Relaxed structures from a DFT study of a free-standing (101) film of 8 cation layers cut from polar orthorhombic (Pca21) Hf0.5Zr0.5O2; polar axis c, Hf and Zr in alternate planes, 1×2 cell, with 1 × (OH⁻ added on the positive face and H⁺ added on the negative face) per 74 Å² cell

They can include metastable forms, forms that only their symmetry keeps from distorting, and reference structures, such as a clean host or a free molecule. Many lattices were held, and may come from another functional. Learned potentials proposed many of the starting structures, and made any amorphous part.

A film (2 H, 16 Hf, 65 O and 16 Zr atoms), relaxed in r2SCAN+rVV10:
99
Lattice="5.0387 0 0 0 14.6084 0 0 0 30.6" pbc="T T F"
H 4.259 8.784 6.975
O 1.824 5.839 7.19
O 4.342 8.051 7.599
O 4.402 10.653 8.025
O 2.164 2.087 8.085
Zr 1.249 4.192 8.149
O 1.937 9.435 8.099
O 4.527 3.356 8.161
Hf 1.195 7.481 8.234
O 2.406 13.06 8.221
Hf 1.424 0.238 8.514
Zr 1.097 11.389 8.52
O 5.026 13.409 8.62
O 0.291 5.857 9.138
Zr 3.647 9.393 9.454
Zr 3.657 2.34 9.726
O 2.65 7.33 9.787
O 0.298 1.186 9.935
O 2.325 4.113 9.883
O 2.69 0.237 10.039
O 0.317 8.426 10.008
O 2.509 11.152 10.018
Hf 3.659 12.906 10.014
Hf 3.762 5.643 10.325
O 0.015 11.326 10.414
O 4.702 3.876 10.852
O 2.804 9.27 11.621
O 4.69 13.814 11.64
O 2.708 2.158 11.688
Zr 1.385 7.646 11.657
Zr 1.298 0.353 11.771
O 2.341 12.906 11.802
O 2.325 5.615 11.926
O 4.66 6.568 11.873
Hf 1.453 10.951 11.909
Hf 1.352 3.74 11.985
O 0.356 2.009 12.65
O 0.394 9.31 12.595
O 2.361 0.229 13.53
O 0.369 11.904 13.471
Zr 3.727 13.025 13.464
O 0.343 4.609 13.595
Zr 3.693 5.739 13.634
O 2.316 7.512 13.57
O 2.748 10.974 13.613
O 2.698 3.715 13.728
Hf 3.715 9.096 13.715
Hf 3.686 1.858 13.753
O 4.753 0.078 14.307
O 4.704 7.409 14.479
Zr 1.349 11.116 15.308
O 2.7 12.935 15.296
O 4.673 2.701 15.398
Zr 1.328 3.825 15.395
O 2.687 5.656 15.44
O 4.71 9.993 15.351
O 2.323 1.794 15.504
O 2.359 9.107 15.484
Hf 1.341 14.53 15.541
Hf 1.342 7.283 15.635
O 0.304 5.494 16.219
O 0.307 12.791 16.184
O 2.395 11.046 17.074
O 0.28 0.766 17.151
Zr 3.661 1.949 17.18
O 2.375 3.744 17.181
Zr 3.711 9.272 17.166
O 0.393 8.128 17.278
O 2.68 14.503 17.299
Hf 3.716 5.353 17.407
O 2.759 7.253 17.399
Hf 3.666 12.623 17.356
O 4.746 10.892 17.998
O 4.734 3.597 18.079
Zr 1.255 14.595 18.912
O 2.573 1.832 18.991
O 2.654 9.292 19.04
O 2.325 5.302 19.147
O 4.772 6.156 19.062
Zr 1.464 7.388 19.099
O 2.187 12.604 19.071
O 4.579 13.465 19.082
Hf 1.252 3.478 19.413
Hf 1.214 10.786 19.41
O 0.177 1.667 19.831
O 0.338 8.847 19.996
Zr 3.687 5.371 20.678
O 2.157 14.584 20.7
O 2.858 7.319 20.811
O 4.823 11.233 20.772
Zr 3.531 12.849 20.8
Hf 3.546 1.451 20.857
O 0.349 4.431 20.936
O 2.856 3.399 21.03
Hf 3.698 9.379 21.021
O 2.401 10.972 21.139
O 4.316 14.399 21.788
O 4.127 8.962 22.87
H 4.568 9.345 23.625

A film (2 H, 16 Hf, 65 O and 16 Zr atoms), relaxed in r2SCAN+rVV10:
99
Lattice="5.0387 0 0 0 14.6084 0 0 0 29" pbc="T T F"
H 4.244 8.786 6.996
O 1.81 5.839 7.213
O 4.326 8.051 7.618
O 4.387 10.653 8.044
O 2.145 2.089 8.1
O 1.923 9.436 8.114
O 4.505 3.367 8.187
Zr 1.232 4.192 8.169
O 2.389 13.059 8.238
Hf 1.18 7.483 8.252
Hf 1.407 0.239 8.529
Zr 1.083 11.389 8.538
O 5.01 13.411 8.635
O 0.278 5.862 9.16
Zr 3.63 9.394 9.472
Zr 3.637 2.339 9.747
O 2.634 7.335 9.806
O 0.282 1.187 9.949
O 2.303 4.11 9.905
O 0.305 8.435 10.026
O 2.495 11.152 10.036
Hf 3.644 12.909 10.031
O 2.675 0.239 10.052
Hf 3.743 5.64 10.338
O 0.001 11.333 10.433
O 4.681 3.877 10.879
O 2.788 9.272 11.644
O 2.689 2.154 11.702
Zr 1.364 7.649 11.672
O 4.673 13.819 11.66
Zr 1.286 0.354 11.788
O 2.326 12.912 11.814
O 2.305 5.616 11.942
O 4.643 6.569 11.883
Hf 1.438 10.957 11.927
Hf 1.334 3.738 12.01
O 0.378 9.318 12.617
O 0.339 2.005 12.665
O 2.349 0.224 13.548
O 0.363 11.915 13.49
Zr 3.716 13.031 13.482
O 0.332 4.617 13.625
Zr 3.676 5.733 13.643
O 2.292 7.515 13.589
O 2.737 10.987 13.625
O 2.682 3.704 13.743
Hf 3.699 9.106 13.733
Hf 3.671 1.852 13.773
O 4.744 0.076 14.342
O 4.676 7.412 14.48
Zr 1.342 11.126 15.324
O 2.702 12.938 15.327
O 4.68 2.682 15.41
Zr 1.321 3.828 15.431
O 2.669 5.631 15.437
O 4.675 10.041 15.372
O 2.33 1.789 15.524
O 2.332 9.124 15.497
Hf 1.333 7.265 15.61
Hf 1.338 14.54 15.578
O 0.313 12.794 16.206
O 0.292 5.508 16.282
O 2.365 11.061 17.128
O 0.315 0.769 17.21
Zr 3.694 1.961 17.196
O 2.392 3.723 17.183
O 0.326 8.151 17.208
Zr 3.677 9.281 17.175
O 2.688 14.508 17.334
O 2.701 7.229 17.355
Hf 3.678 12.644 17.368
Hf 3.666 5.326 17.464
O 4.754 3.583 18.099
O 4.721 10.938 18.08
O 2.613 1.829 19.031
Zr 1.306 7.334 18.981
O 2.613 9.196 19.011
Zr 1.318 14.604 18.982
O 4.615 6.244 19.111
O 2.277 12.603 19.13
O 4.611 13.534 19.079
O 2.273 5.301 19.194
Hf 1.244 10.796 19.412
Hf 1.251 3.519 19.53
O 0.241 1.631 19.929
O 0.206 8.998 19.861
O 2.223 7.345 20.747
Hf 3.541 1.564 20.847
Zr 3.651 12.708 20.77
O 2.289 14.56 20.829
O 0.172 4.327 20.944
Zr 3.702 5.603 20.886
Hf 3.571 8.835 20.891
O 0.282 11.717 20.898
O 2.712 3.339 21.148
O 2.809 10.749 21.094
O 4.381 7.193 21.842
O 4.466 14.435 21.914
H 0.392 14.422 22.004

A film (2 H, 16 Hf, 65 O and 16 Zr atoms), relaxed in r2SCAN+rVV10:
99
Lattice="5.0387 0 0 0 14.6084 0 0 0 30.8" pbc="T T F"
H 4.248 8.794 7.007
O 1.81 5.85 7.219
O 4.33 8.061 7.632
O 2.152 2.097 8.117
O 1.927 9.445 8.128
O 4.392 10.663 8.053
O 4.513 3.372 8.192
Zr 1.237 4.204 8.18
O 2.396 13.07 8.249
Hf 1.185 7.493 8.264
Hf 1.413 0.247 8.544
Zr 1.087 11.398 8.548
O 5.016 13.418 8.649
O 0.284 5.87 9.171
Zr 3.638 9.403 9.484
Zr 3.644 2.35 9.756
O 2.641 7.342 9.816
O 2.313 4.124 9.915
O 0.285 1.196 9.963
O 0.309 8.439 10.038
O 2.499 11.162 10.047
Hf 3.649 12.915 10.043
O 2.677 0.245 10.07
Hf 3.752 5.653 10.355
O 0.004 11.335 10.443
O 4.691 3.886 10.883
O 2.698 2.167 11.717
Zr 1.376 7.656 11.686
O 2.795 9.28 11.65
O 4.679 13.822 11.668
Zr 1.285 0.363 11.801
O 2.331 12.915 11.832
O 4.65 6.58 11.903
Hf 1.443 10.96 11.939
Hf 1.342 3.752 12.013
O 2.316 5.626 11.955
O 0.385 9.319 12.625
O 0.347 2.019 12.678
O 0.36 11.913 13.502
Zr 3.718 13.034 13.493
O 2.352 0.236 13.558
O 0.336 4.621 13.623
O 2.308 7.522 13.6
O 2.739 10.982 13.643
Zr 3.685 5.749 13.663
Hf 3.706 9.106 13.745
Hf 3.677 1.868 13.781
O 2.69 3.726 13.755
O 4.745 0.087 14.334
O 4.696 7.42 14.511
Zr 1.343 11.124 15.339
O 2.693 12.94 15.326
O 4.666 2.712 15.424
Zr 1.321 3.835 15.422
O 4.703 10.002 15.381
O 2.316 1.803 15.529
O 2.68 5.666 15.468
O 2.353 9.118 15.514
Hf 1.335 14.538 15.568
Hf 1.335 7.294 15.666
O 0.299 5.505 16.247
O 0.302 12.801 16.214
O 2.386 11.051 17.11
O 0.277 0.779 17.176
Zr 3.655 1.957 17.206
O 2.371 3.752 17.205
Zr 3.708 9.28 17.195
O 0.392 8.142 17.313
O 2.676 14.513 17.323
Hf 3.71 5.362 17.433
O 2.756 7.264 17.429
Hf 3.659 12.632 17.385
O 4.743 10.9 18.026
O 4.728 3.607 18.106
Zr 1.251 14.606 18.937
O 2.57 1.843 19.015
O 4.771 6.165 19.087
Zr 1.464 7.393 19.135
O 2.664 9.298 19.081
O 2.184 12.617 19.097
O 4.573 13.483 19.106
O 2.321 5.308 19.169
Hf 1.247 3.486 19.439
Hf 1.218 10.797 19.431
O 0.174 1.678 19.856
O 0.351 8.853 20.046
Zr 3.684 5.376 20.699
O 2.154 14.595 20.724
O 2.855 7.314 20.837
O 4.826 11.255 20.783
Zr 3.531 12.862 20.828
Hf 3.543 1.461 20.882
O 0.35 4.441 20.964
Hf 3.699 9.401 21.044
O 2.854 3.408 21.056
O 2.402 10.989 21.161
O 4.315 14.414 21.815
O 4.095 9.03 22.903
H 3.752 9.035 23.793

A film (2 H, 16 Hf, 65 O and 16 Zr atoms), relaxed in r2SCAN+rVV10:
99
Lattice="5.0387 0 0 0 14.6084 0 0 0 30.7" pbc="T T F"
H 4.264 1.483 7.019
O 1.828 13.147 7.236
O 4.346 0.749 7.642
O 1.942 2.135 8.141
O 4.408 3.35 8.069
O 2.164 9.394 8.123
O 4.521 10.679 8.21
Zr 1.25 11.498 8.19
Hf 1.199 0.182 8.277
O 2.411 5.757 8.264
Zr 1.101 4.09 8.565
Hf 1.427 7.544 8.554
O 5.03 6.106 8.664
O 0.297 13.169 9.185
Zr 3.649 2.095 9.496
O 2.653 0.034 9.833
Zr 3.658 9.643 9.771
O 2.319 11.416 9.927
O 0.3 8.492 9.972
O 0.322 1.134 10.051
O 2.516 3.853 10.062
Hf 3.665 5.608 10.064
O 2.695 7.544 10.077
Hf 3.759 12.944 10.359
O 0.022 4.031 10.46
O 4.697 11.181 10.902
Zr 1.379 0.347 11.694
O 2.805 1.973 11.674
O 4.695 6.518 11.694
O 2.707 9.459 11.721
O 2.35 5.608 11.844
Zr 1.314 7.657 11.817
O 4.658 13.873 11.904
Hf 1.458 3.659 11.955
Hf 1.35 11.038 12.03
O 2.321 12.918 11.966
O 0.393 2.017 12.64
O 0.359 9.305 12.688
O 0.382 4.609 13.518
Zr 3.739 5.734 13.523
O 2.302 0.215 13.611
O 2.38 7.528 13.571
O 0.338 11.914 13.642
O 2.757 3.693 13.66
Zr 3.688 13.035 13.659
Hf 3.715 1.808 13.755
Hf 3.693 9.15 13.801
O 2.693 11 13.77
O 4.779 7.379 14.386
O 4.682 0.109 14.494
O 4.693 2.733 15.403
Zr 1.362 3.828 15.351
O 2.729 5.658 15.376
O 4.705 9.958 15.432
Zr 1.321 11.121 15.447
O 2.669 12.939 15.448
O 2.334 1.825 15.52
Hf 1.353 7.247 15.647
O 2.362 9.078 15.556
Hf 1.338 14.571 15.617
O 0.336 5.476 16.221
O 0.29 12.817 16.286
O 0.308 0.83 17.23
Zr 3.664 1.979 17.197
O 2.397 3.768 17.156
Zr 3.718 9.243 17.238
O 2.393 11.024 17.183
O 0.384 8.078 17.291
Hf 3.739 5.348 17.406
O 2.756 7.221 17.425
O 2.695 14.539 17.366
Hf 3.652 12.63 17.45
O 4.761 10.881 18.038
O 4.736 3.606 18.128
Zr 1.262 0.015 18.97
O 2.592 1.866 19.036
O 4.782 6.146 19.085
Zr 1.466 7.361 19.13
O 2.658 9.263 19.091
O 2.186 12.619 19.138
O 4.585 13.483 19.15
O 2.341 5.285 19.168
Hf 1.249 3.489 19.463
Hf 1.229 10.778 19.453
O 0.199 1.683 19.914
O 0.335 8.837 20.011
Zr 3.692 5.367 20.707
O 2.857 7.301 20.847
O 4.827 11.23 20.808
O 2.17 14.6 20.752
Hf 3.553 1.468 20.91
Zr 3.541 12.858 20.863
O 0.366 4.451 20.984
O 2.867 3.41 21.092
Hf 3.707 9.368 21.06
O 2.409 10.956 21.182
O 4.318 14.403 21.85
O 4.14 8.934 22.903
H 4.548 9.308 23.681

A film (2 H, 16 Hf, 65 O and 16 Zr atoms), relaxed in r2SCAN+rVV10:
99
Lattice="5.0387 0 0 0 14.6084 0 0 0 29" pbc="T T F"
H 4.245 1.49 6.988
O 1.81 13.148 7.203
O 4.327 0.753 7.608
O 4.386 3.354 8.038
O 1.922 2.138 8.109
O 2.145 9.395 8.094
Hf 1.179 0.184 8.243
O 2.389 5.759 8.232
O 4.506 10.674 8.178
Zr 1.232 11.5 8.159
Zr 1.082 4.091 8.534
Hf 1.406 7.546 8.525
O 5.009 6.11 8.632
O 0.276 13.17 9.149
Zr 3.629 2.096 9.465
Zr 3.638 9.646 9.739
O 2.633 0.036 9.797
O 0.281 8.496 9.945
O 2.303 11.419 9.895
O 0.302 1.133 10.018
O 2.494 3.854 10.032
Hf 3.644 5.608 10.029
O 2.674 7.546 10.049
Hf 3.742 12.949 10.327
O 0 4.03 10.429
O 4.679 11.186 10.869
O 2.787 1.972 11.638
Zr 1.364 0.351 11.663
O 4.675 6.516 11.654
O 2.689 9.463 11.694
O 2.327 5.611 11.814
Zr 1.285 7.662 11.785
Hf 1.437 3.659 11.927
O 2.304 12.926 11.931
O 4.641 13.879 11.874
Hf 1.335 11.046 11.996
O 0.376 2.016 12.607
O 0.341 9.317 12.661
O 0.362 4.612 13.493
Zr 3.716 5.73 13.484
O 2.352 7.536 13.543
O 2.292 0.215 13.582
O 2.739 3.683 13.624
O 0.331 11.926 13.61
Zr 3.677 13.043 13.628
Hf 3.699 1.805 13.725
O 2.68 11.015 13.731
Hf 3.673 9.162 13.769
O 4.749 7.385 14.331
O 4.676 0.111 14.476
Zr 1.351 3.831 15.332
O 2.698 5.636 15.318
O 4.693 2.717 15.369
O 4.665 10.013 15.405
Zr 1.314 11.132 15.409
O 2.67 12.944 15.429
O 2.336 1.823 15.491
O 2.327 9.098 15.522
Hf 1.339 7.232 15.572
Hf 1.333 14.583 15.606
O 0.311 5.488 16.221
O 0.294 12.82 16.254
O 2.402 3.754 17.11
O 0.334 0.829 17.239
Zr 3.695 1.995 17.162
O 0.304 8.092 17.172
Zr 3.682 9.257 17.2
O 2.358 11.044 17.189
O 2.69 7.199 17.328
Hf 3.684 5.328 17.412
Hf 3.665 12.654 17.414
O 2.699 14.547 17.353
O 4.748 3.6 18.097
O 4.73 10.932 18.075
Zr 1.323 0.028 18.994
O 2.624 1.87 19.026
Zr 1.305 7.31 18.965
O 2.602 9.167 19.008
O 4.614 6.229 19.087
O 4.615 13.552 19.098
O 2.279 5.293 19.162
O 2.274 12.622 19.152
Hf 1.257 10.79 19.413
Hf 1.244 3.534 19.518
O 0.192 8.988 19.829
O 0.254 1.651 19.951
O 2.216 7.326 20.735
Hf 3.545 1.595 20.846
Zr 3.66 12.722 20.784
O 2.297 14.591 20.833
O 0.186 4.339 20.946
Zr 3.696 5.587 20.866
Hf 3.569 8.817 20.882
O 0.276 11.711 20.894
O 2.724 3.376 21.148
O 2.808 10.739 21.077
O 4.378 7.184 21.826
O 4.468 14.45 21.919
H 0.394 14.442 22.012

A film (2 H, 16 Hf, 65 O and 16 Zr atoms), relaxed in r2SCAN+rVV10:
99
Lattice="5.0387 0 0 0 14.6084 0 0 0 30.8" pbc="T T F"
H 4.253 1.49 7.018
O 1.819 13.155 7.234
O 4.334 0.756 7.641
O 1.931 2.142 8.142
O 4.398 3.357 8.065
O 2.155 9.401 8.123
O 4.515 10.679 8.205
Zr 1.241 11.505 8.188
Hf 1.188 0.189 8.274
O 2.401 5.765 8.262
Zr 1.091 4.099 8.563
Hf 1.417 7.552 8.553
O 5.021 6.112 8.662
O 0.283 13.175 9.178
Zr 3.638 2.103 9.493
O 2.641 0.041 9.831
Zr 3.648 9.651 9.768
O 2.311 11.425 9.924
O 0.31 1.139 10.049
O 0.29 8.498 9.971
O 2.505 3.861 10.06
Hf 3.655 5.616 10.062
O 2.685 7.552 10.076
Hf 3.749 12.953 10.358
O 0.011 4.038 10.457
O 4.689 11.189 10.898
Zr 1.368 0.356 11.692
O 2.795 1.982 11.672
O 4.684 6.526 11.692
O 2.696 9.468 11.72
O 2.339 5.617 11.843
Zr 1.302 7.666 11.816
O 4.649 13.88 11.903
Hf 1.447 3.668 11.952
Hf 1.34 11.046 12.029
O 2.311 12.926 11.965
O 0.383 2.025 12.638
O 0.348 9.314 12.686
O 0.371 4.618 13.514
Zr 3.728 5.744 13.522
O 2.292 0.222 13.609
O 2.369 7.538 13.569
O 0.328 11.921 13.642
O 2.747 3.703 13.657
Zr 3.679 13.043 13.659
Hf 3.704 1.818 13.752
Hf 3.681 9.159 13.798
O 2.681 11.008 13.769
O 4.768 7.389 14.385
O 4.671 0.119 14.492
Zr 1.351 3.837 15.347
O 4.681 2.745 15.398
O 2.718 5.668 15.374
O 4.695 9.966 15.429
Zr 1.31 11.129 15.448
O 2.659 12.944 15.449
O 2.323 1.835 15.514
Hf 1.343 7.257 15.646
O 2.351 9.088 15.555
Hf 1.328 14.581 15.614
O 0.326 5.487 16.216
O 0.28 12.827 16.282
O 2.387 3.777 17.149
O 0.3 0.843 17.224
Zr 3.653 1.989 17.191
Zr 3.711 9.252 17.234
O 2.379 11.029 17.19
O 0.378 8.092 17.293
Hf 3.728 5.358 17.4
O 2.747 7.231 17.423
Hf 3.643 12.639 17.448
O 2.687 14.551 17.359
O 4.754 10.89 18.032
O 4.725 3.618 18.125
Zr 1.255 0.027 18.966
O 2.584 1.878 19.031
O 4.775 6.157 19.078
Zr 1.46 7.367 19.133
O 2.664 9.269 19.101
O 2.179 12.634 19.131
O 4.575 13.502 19.141
O 2.332 5.291 19.158
Hf 1.23 10.791 19.441
Hf 1.239 3.498 19.459
O 0.191 1.695 19.907
O 0.344 8.846 20.027
O 2.163 0.004 20.748
Zr 3.683 5.373 20.697
O 2.848 7.298 20.843
O 4.826 11.253 20.785
Hf 3.546 1.479 20.906
Zr 3.537 12.872 20.858
O 0.36 4.462 20.981
Hf 3.706 9.392 21.049
O 2.858 3.419 21.089
O 2.406 10.976 21.169
O 4.315 14.419 21.844
O 4.108 9.008 22.905
H 3.742 8.935 23.782
